Relaxed structures: Cmcm BaPdS2(110) on I-42d CuInSe2(101)

2 cells of BaPdS2(110) on 2 of CuInSe2(101), with [001] along [010]; the film is strained by +3.2% and +2.7% in the plane and −1.7% along its normal. The learned potential PET-MAD placed the film on the substrate, for up to three pairs of terminations. DFT then relaxed up to 6 Å on each side of the interface, with the rest of the substrate held and the rest of the film rigid, and the same atoms of each slab alone.

The interface (16 Ba, 20 Cu, 20 In, 16 Pd, 32 S and 40 Se atoms), relaxed in r2SCAN+rVV10:
144
Lattice="5.7861 0 0 0 12.9748 0 0 0 60.48" pbc="T T F"
Se 1.385 5.8 6.687
Se 4.278 12.288 6.687
Se 4.601 3.359 7.855
Se 1.708 9.846 7.855
In 3.33 1.174 8.063
In 0.437 7.661 8.063
In 2.916 5.156 8.63
In 0.023 11.643 8.63
Se 1.32 0.78 9.591
Se 4.214 7.267 9.591
Cu 5.642 2.715 9.912
Cu 2.749 9.202 9.912
Se 1.292 4.567 10.625
Se 4.185 11.055 10.625
Cu 2.911 0.029 11.254
Cu 0.018 6.517 11.254
Se 4.328 1.921 11.782
Se 1.435 8.408 11.782
In 2.893 3.944 12.576
In 0 10.431 12.576
Se 4.514 5.888 13.224
Se 1.621 12.376 13.224
In 0 1.345 13.871
In 2.893 7.833 13.871
Se 1.446 3.368 14.675
Se 4.34 9.855 14.675
Cu 0 5.234 15.166
Cu 2.893 11.721 15.166
Se 4.165 0.691 15.813
Se 1.272 7.178 15.813
Cu 2.893 2.635 16.46
Cu 0 9.123 16.46
Se 4.34 4.502 16.951
Se 1.446 10.989 16.951
In 0 0.037 17.755
In 2.893 6.524 17.755
Se 1.621 1.981 18.402
Se 4.514 8.469 18.402
In 0 3.926 19.05
In 2.893 10.413 19.05
Se 1.446 5.948 19.853
Se 4.34 12.435 19.853
Cu 2.893 1.327 20.344
Cu 0 7.814 20.344
Se 4.165 3.271 20.992
Se 1.272 9.759 20.992
Cu 2.893 5.216 21.639
Cu 0 11.703 21.639
Se 1.446 0.595 22.13
Se 4.34 7.082 22.13
In 0 2.617 22.934
In 2.893 9.104 22.934
Se 1.621 4.561 23.581
Se 4.514 11.049 23.581
In 2.893 0.018 24.229
In 0 6.506 24.229
Se 4.34 2.041 25.032
Se 1.446 8.528 25.032
Cu 2.893 3.907 25.523
Cu 0 10.395 25.523
Se 4.165 5.851 26.171
Se 1.272 12.339 26.171
Cu 5.785 1.303 26.805
Cu 2.82 7.733 26.882
Se 1.406 3.204 27.237
Se 4.304 9.621 27.247
In 0.027 5.232 28.119
In 2.851 11.613 28.109
Se 4.374 0.662 28.645
Se 1.681 7.111 28.934
In 5.764 9.104 29.315
In 2.789 2.63 29.355
Cu 0.235 12.937 30.113
Se 4.335 4.626 30.202
Se 1.494 11.008 30.238
Cu 3.073 6.55 30.93
Se 1.114 1.883 31.14
Se 4.584 8.458 31.5
Cu 0.036 3.843 31.92
Cu 4.372 10.608 32.566
S 2.638 5.692 33.039
Ba 1.756 8.764 32.982
S 3.059 12.266 33.258
Ba 3.086 2.583 33.376
S 5.656 4.141 34.099
S 0.022 10.755 34.316
Pd 1.253 5.832 34.932
Pd 4.154 5.849 34.868
Pd 1.536 12.328 35.098
Pd 4.407 12.403 35.159
S 2.703 7.558 35.711
S 2.932 1.138 35.951
S 5.568 5.875 36.808
Ba 5.767 2.624 37.049
S 0.113 12.368 37.031
Ba 5.673 9.148 37.06
Ba 2.847 6.323 38.683
Ba 2.847 12.811 38.683
S 2.847 3.087 38.793
S 2.847 9.574 38.793
S 5.738 1.341 39.902
S 5.738 7.829 39.902
Pd 1.398 3.096 40.672
Pd 4.293 3.098 40.674
Pd 1.398 9.583 40.672
Pd 4.293 9.586 40.674
S 2.844 4.848 41.447
S 2.844 11.335 41.447
S 5.74 3.105 42.555
S 5.74 9.593 42.555
Ba 5.739 6.357 42.667
Ba 5.739 12.845 42.667
Ba 2.847 3.567 44.309
Ba 2.847 10.055 44.309
S 2.847 0.331 44.419
S 2.847 6.818 44.419
S 5.738 5.073 45.528
S 5.738 11.56 45.528
Pd 1.398 0.34 46.298
Pd 4.293 0.342 46.3
Pd 1.398 6.827 46.298
Pd 4.293 6.83 46.3
S 2.844 2.092 47.073
S 2.844 8.579 47.073
S 5.74 0.349 48.18
S 5.74 6.837 48.18
Ba 5.739 3.601 48.293
Ba 5.739 10.089 48.293
Ba 2.85 0.755 49.917
Ba 2.85 7.242 49.917
S 2.847 4.033 50.029
S 2.847 10.52 50.029
S 5.74 2.281 51.118
S 5.74 8.768 51.118
Pd 1.407 3.985 51.957
Pd 4.287 3.983 51.958
Pd 1.407 10.472 51.957
Pd 4.287 10.471 51.958
S 2.846 5.735 52.808
S 2.846 12.223 52.808
Ba 5.738 0.472 53.564
Ba 5.738 6.959 53.564
S 5.739 3.845 53.808
S 5.739 10.333 53.808

The strained slab of Cmcm BaPdS2(110) alone (16 Ba, 16 Pd and 32 S atoms), relaxed in r2SCAN+rVV10:
64
Lattice="5.7861 0 0 0 12.9748 0 0 0 34.56" pbc="T T F"
S 2.849 6.009 6.969
S 2.851 12.496 6.969
Ba 2.847 2.908 7.224
Ba 2.85 9.395 7.224
S 5.742 4.133 7.954
S 5.744 10.621 7.954
Pd 1.395 5.88 8.801
Pd 4.302 5.879 8.801
Pd 1.397 12.367 8.801
Pd 4.305 12.367 8.801
S 2.851 1.079 9.652
S 2.849 7.566 9.652
S 5.742 5.84 10.716
S 5.744 12.327 10.717
Ba 5.74 2.626 10.846
Ba 5.739 9.113 10.846
Ba 2.846 6.277 12.475
Ba 2.846 12.765 12.475
S 2.847 3.041 12.585
S 2.847 9.528 12.585
S 5.738 1.296 13.694
S 5.738 7.783 13.694
Pd 1.398 3.05 14.464
Pd 4.293 3.053 14.466
Pd 1.398 9.537 14.464
Pd 4.293 9.54 14.466
S 2.844 4.802 15.239
S 2.844 11.289 15.239
S 5.739 3.059 16.347
S 5.739 9.547 16.347
Ba 5.739 6.311 16.459
Ba 5.739 12.799 16.459
Ba 2.846 3.521 18.101
Ba 2.846 10.009 18.101
S 2.847 0.285 18.211
S 2.847 6.772 18.211
S 5.738 5.027 19.32
S 5.738 11.514 19.32
Pd 1.398 0.294 20.09
Pd 4.293 0.296 20.092
Pd 1.398 6.781 20.09
Pd 4.293 6.784 20.092
S 2.844 2.046 20.865
S 2.844 8.533 20.865
S 5.739 0.303 21.972
S 5.739 6.791 21.972
Ba 5.739 3.555 22.085
Ba 5.739 10.043 22.085
Ba 2.85 0.709 23.709
Ba 2.85 7.196 23.709
S 2.847 3.987 23.821
S 2.847 10.474 23.821
S 5.739 2.235 24.91
S 5.739 8.723 24.91
Pd 1.407 3.939 25.749
Pd 1.407 10.426 25.749
Pd 4.287 3.938 25.75
Pd 4.287 10.425 25.75
S 2.846 5.69 26.6
S 2.846 12.177 26.6
Ba 5.738 0.426 27.356
Ba 5.738 6.913 27.356
S 5.739 3.8 27.6
S 5.739 10.287 27.6

The interface (16 Ba, 20 Cu, 20 In, 16 Pd, 32 S and 40 Se atoms), relaxed in r2SCAN+rVV10:
144
Lattice="5.7861 0 0 0 12.9748 0 0 0 61.44" pbc="T T F"
Se 1.609 2.059 6.949
Se 4.502 8.546 6.949
Cu 0.001 0.68 7.722
Cu 2.894 7.167 7.722
Cu 0.295 3.376 8.317
Cu 3.188 9.863 8.317
Se 1.304 5.729 8.496
Se 4.197 12.217 8.496
In 2.775 1.387 9.141
In 5.669 7.874 9.141
Se 4.431 3.284 9.955
Se 1.538 9.772 9.955
In 2.871 5.309 10.544
In 5.764 11.796 10.544
Se 1.455 0.802 11.347
Se 4.348 7.289 11.347
Cu 0 2.654 11.839
Cu 2.893 9.141 11.839
Se 1.272 4.598 12.486
Se 4.165 11.085 12.486
Cu 2.893 0.055 13.133
Cu 0 6.542 13.133
Se 4.34 1.922 13.624
Se 1.446 8.409 13.624
In 2.893 3.944 14.428
In 0 10.431 14.428
Se 4.514 5.888 15.075
Se 1.621 12.376 15.075
In 0 1.345 15.723
In 2.893 7.833 15.723
Se 1.446 3.368 16.526
Se 4.34 9.855 16.526
Cu 0 5.234 17.017
Cu 2.893 11.721 17.017
Se 4.165 0.691 17.665
Se 1.272 7.178 17.665
Cu 2.893 2.635 18.312
Cu 0 9.123 18.312
Se 4.34 4.502 18.803
Se 1.446 10.989 18.803
In 0 0.037 19.607
In 2.893 6.524 19.607
Se 1.621 1.981 20.254
Se 4.514 8.469 20.254
In 0 3.926 20.902
In 2.893 10.413 20.902
Se 1.446 5.948 21.705
Se 4.34 12.435 21.705
Cu 2.893 1.327 22.196
Cu 0 7.814 22.196
Se 4.165 3.271 22.844
Se 1.272 9.759 22.844
Cu 2.893 5.216 23.491
Cu 0 11.703 23.491
Se 1.446 0.595 23.982
Se 4.34 7.082 23.982
In 0 2.617 24.786
In 2.893 9.104 24.786
Se 1.621 4.561 25.433
Se 4.514 11.049 25.433
In 2.893 0.018 26.081
In 0 6.506 26.081
Se 4.303 2.061 26.878
Se 1.483 8.491 26.911
Cu 5.771 10.318 27.365
Cu 2.778 3.879 27.483
Se 4.127 5.831 27.974
Se 1.238 12.307 27.973
Cu 5.774 1.308 28.608
Cu 2.811 7.702 28.809
Se 4.337 9.597 29.165
Se 1.45 3.036 29.335
In 2.971 11.732 29.818
In 5.688 5.059 29.916
Se 4.572 0.633 30.591
Se 1.465 7.033 30.733
In 0.196 9.234 31.161
In 2.919 2.416 31.593
Se 3.733 4.849 31.632
Se 1.927 10.967 32.006
S 0.002 2.95 33.5
Ba 5.532 12.679 33.642
S 5.312 9.325 33.679
Ba 5.665 6.164 33.783
S 2.761 1.37 34.061
S 2.538 7.502 34.684
Pd 1.366 2.759 35.324
Pd 4.252 2.806 35.26
Pd 1.056 9.199 35.477
Pd 3.925 9.174 35.527
S 5.671 4.374 36.315
S 5.397 10.949 36.297
S 2.848 2.553 37.225
Ba 2.653 5.869 37.447
S 2.469 9.124 37.392
Ba 2.607 12.354 37.483
Ba 5.504 3.082 39.102
Ba 5.504 9.569 39.102
S 5.505 6.333 39.212
S 5.505 12.82 39.212
S 2.609 4.587 40.321
S 2.609 11.075 40.321
Pd 1.165 6.344 41.093
Pd 4.055 6.342 41.091
Pd 1.165 12.832 41.093
Pd 4.055 12.829 41.091
S 5.502 1.607 41.866
S 5.502 8.094 41.866
S 2.611 6.351 42.973
S 2.611 12.839 42.973
Ba 2.611 3.116 43.086
Ba 2.611 9.603 43.086
Ba 5.504 0.326 44.728
Ba 5.504 6.813 44.728
S 5.505 3.577 44.838
S 5.505 10.064 44.838
S 2.609 1.831 45.947
S 2.609 8.319 45.947
Pd 1.165 3.588 46.719
Pd 4.055 3.586 46.717
Pd 1.165 10.076 46.719
Pd 4.055 10.073 46.717
S 5.502 5.338 47.492
S 5.502 11.825 47.492
S 2.611 3.595 48.599
S 2.611 10.082 48.599
Ba 2.611 0.36 48.712
Ba 2.611 6.847 48.712
Ba 5.508 4.001 50.336
Ba 5.508 10.488 50.336
S 5.505 0.791 50.448
S 5.505 7.279 50.448
S 2.611 5.527 51.537
S 2.611 12.014 51.537
Pd 1.159 0.742 52.377
Pd 4.064 0.743 52.376
Pd 1.159 7.229 52.377
Pd 4.064 7.231 52.376
S 5.504 2.494 53.227
S 5.504 8.981 53.227
Ba 2.61 3.718 53.983
Ba 2.61 10.205 53.983
S 2.611 0.604 54.227
S 2.611 7.091 54.227
